Relaxed structures from a DFT study of SiH2(NEt2)2 adsorbed on TiN(111), with a full layer of O in the places of the next N, and H on one O in three

They can include metastable forms and reference structures, such as a clean host or a free molecule. Learned potentials proposed many of the starting structures, and made any amorphous part.

A slab (C8H29N65O42SiTi84), relaxed in vdW-DF2 with the first 84 atoms held:
229
Lattice="14.0279 0 0 -7.014 12.1485 0 0 0 34.8432" pbc="T T F"
O 4.676 0 5.124
O 1.669 0.579 5.124
O 12.692 1.157 5.124
O 9.686 1.736 5.124
O 6.68 2.314 5.124
O 3.674 2.892 5.124
O 0.668 3.471 5.124
O -2.338 4.049 5.124
O 8.684 4.628 5.124
O 5.678 5.206 5.124
O 2.672 5.785 5.124
O -0.334 6.364 5.124
O -3.34 6.942 5.124
O 7.682 7.52 5.124
O 4.676 8.099 5.124
O 1.67 8.677 5.124
O -1.336 9.256 5.124
O -4.342 9.835 5.124
O 6.68 10.413 5.124
O 3.674 10.992 5.124
O 0.668 11.57 5.124
Ti 9.352 0 6.098
Ti 6.346 0.579 6.098
Ti 3.34 1.157 6.098
Ti 0.334 1.736 6.098
Ti 11.356 2.314 6.098
Ti 8.35 2.892 6.098
Ti 5.344 3.471 6.098
Ti 2.338 4.049 6.098
Ti -0.668 4.628 6.098
Ti 10.354 5.206 6.098
Ti 7.348 5.785 6.098
Ti 4.342 6.364 6.098
Ti 1.336 6.942 6.098
Ti -1.67 7.52 6.098
Ti -4.676 8.099 6.098
Ti 6.346 8.677 6.098
Ti 3.34 9.256 6.098
Ti 0.334 9.835 6.098
Ti -2.672 10.413 6.098
Ti -5.678 10.992 6.098
Ti 5.344 11.57 6.098
N 0 0 7.348
N 11.022 0.579 7.348
N 8.016 1.157 7.348
N 5.01 1.736 7.348
N 2.005 2.314 7.348
N -1.002 2.892 7.348
N 10.02 3.471 7.348
N 7.014 4.049 7.348
N 4.008 4.628 7.348
N 1.002 5.206 7.348
N -2.004 5.785 7.348
N 9.018 6.364 7.348
N 6.013 6.942 7.348
N 3.006 7.52 7.348
N 0 8.099 7.348
N -3.006 8.677 7.348
N 8.016 9.256 7.348
N 5.01 9.835 7.348
N 2.005 10.413 7.348
N -1.002 10.992 7.348
N -4.008 11.57 7.348
Ti 4.676 0 8.597
Ti 1.669 0.579 8.597
Ti 12.692 1.157 8.597
Ti 9.686 1.736 8.597
Ti 6.68 2.314 8.597
Ti 3.674 2.892 8.597
Ti 0.668 3.471 8.597
Ti -2.338 4.049 8.597
Ti 8.684 4.628 8.597
Ti 5.678 5.206 8.597
Ti 2.672 5.785 8.597
Ti -0.334 6.364 8.597
Ti -3.34 6.942 8.597
Ti 7.682 7.52 8.597
Ti 4.676 8.099 8.597
Ti 1.67 8.677 8.597
Ti -1.336 9.256 8.597
Ti -4.342 9.835 8.597
Ti 6.68 10.413 8.597
Ti 3.674 10.992 8.597
Ti 0.668 11.57 8.597
N 6.356 0.583 9.849
N 5.344 3.469 9.847
N 2.343 4.047 9.845
N 7.348 5.787 9.849
N 4.341 6.36 9.85
N -1.663 7.521 9.847
N 6.346 8.683 9.849
N 0.335 9.832 9.845
N 2.34 12.146 9.849
N 3.341 1.155 9.854
N 0.329 1.739 9.852
N 11.356 2.309 9.851
N 8.35 2.893 9.853
N -0.664 4.622 9.856
N 10.357 5.211 9.854
N 1.338 6.942 9.851
N 9.353 8.093 9.851
N 3.349 9.256 9.854
N -2.675 10.415 9.851
N -5.672 10.992 9.851
N 5.347 11.565 9.852
Ti 11.026 0.574 11.104
Ti 8.038 1.152 11.108
Ti 5.026 1.729 11.093
Ti 1.993 2.313 11.094
Ti -1.018 2.888 11.119
Ti 10.028 3.476 11.106
Ti 7.019 4.045 11.094
Ti 4.008 4.623 11.118
Ti 1.022 5.199 11.105
Ti -2.002 5.787 11.098
Ti 9.002 6.354 11.117
Ti 6.008 6.961 11.103
Ti 3.018 7.525 11.082
Ti 0.016 8.098 11.128
Ti -3.005 8.669 11.091
Ti 8.025 9.254 11.1
Ti 5.012 9.825 11.14
Ti 2.008 10.411 11.095
Ti -0.999 11.006 11.089
Ti -4.003 11.57 11.132
Ti -7.006 12.147 11.099
N 5.678 5.196 12.34
N -0.337 6.369 12.349
N -1.335 9.246 12.345
N 1.681 0.567 12.367
N 12.7 1.17 12.37
N 9.672 1.727 12.369
N 6.68 2.313 12.366
N 3.676 2.901 12.354
N 0.68 3.472 12.371
N -2.321 4.037 12.37
N 8.694 4.639 12.364
N 2.665 5.791 12.364
N -3.331 6.943 12.37
N 7.699 7.512 12.362
N 4.671 8.097 12.377
N 1.681 8.667 12.353
N -4.337 9.845 12.366
N 6.67 10.405 12.37
N 3.684 10.977 12.365
N 0.671 11.576 12.361
N -2.345 12.145 12.361
Ti 4.367 6.339 13.527
Ti 3.279 9.262 13.542
Ti 6.26 0.545 13.575
Ti 3.362 1.244 13.567
Ti 0.414 1.686 13.573
Ti 11.257 2.28 13.587
Ti 8.356 2.986 13.569
Ti 5.343 3.46 13.647
Ti -0.635 4.701 13.573
Ti 10.437 5.148 13.573
Ti 7.275 5.756 13.566
Ti 1.288 6.907 13.579
Ti -4.645 8.186 13.573
Ti 6.42 8.602 13.574
Ti 0.328 9.862 13.573
Ti -2.597 10.358 13.567
Ti -5.769 10.957 13.589
Ti 5.37 11.669 13.581
Ti 2.395 12.069 13.583
Ti 2.333 4.049 13.662
Ti -1.671 7.518 13.665
O 0.01 0.002 14.612
O 11.018 0.565 14.613
O 5.027 1.738 14.609
O 2.012 2.324 14.611
O 10.019 3.474 14.607
O 7.005 4.049 14.615
O 4.02 4.626 14.593
O 1.02 5.201 14.621
O -1.99 5.794 14.611
O 6.013 6.928 14.608
O 0.006 8.11 14.583
O -2.991 8.671 14.611
O 8.023 9.245 14.612
O 1.995 10.393 14.617
O -0.988 10.988 14.607
O 8.019 1.156 14.722
O -1.002 2.887 14.724
O 9.026 6.358 14.722
O 5.02 9.836 14.728
O -4.002 11.568 14.722
O 3.003 7.491 14.954
H 8.015 1.174 15.691
H -0.991 2.889 15.694
H 9.048 6.352 15.691
H 5.032 9.877 15.697
H -3.995 11.574 15.691
H 5.111 5.989 16.143
H 0.993 8.927 16.093
Si 3.009 7.468 16.637
H -1.427 9.107 16.801
H 5.983 3.726 16.88
H 3.548 4.465 17.006
H 0.034 7.048 17.034
N 1.329 8.695 17.032
N 4.72 6.195 17.066
H 3.842 8.561 17.188
H 2.484 10.442 17.155
H 2.242 6.389 17.276
H 6.022 7.83 17.26
H 0.798 10.689 17.558
C 4.306 4.873 17.672
H 6.749 6.301 17.71
C 0.188 7.923 17.666
C 1.645 10.014 17.703
C 5.454 3.862 17.825
C 5.837 6.9 17.799
C -1.124 8.716 17.773
H 5.038 2.896 18.12
H -1.913 8.045 18.123
H -1.052 9.545 18.481
H 6.174 4.165 18.589
H 3.83 5.078 18.634
H 0.521 7.57 18.644
C 1.978 9.882 19.195
C 5.531 7.18 19.275
H 4.601 7.739 19.397
H 2.796 9.18 19.367
H 2.29 10.855 19.578
H 6.338 7.779 19.702
H 1.119 9.554 19.782
H 5.454 6.262 19.86
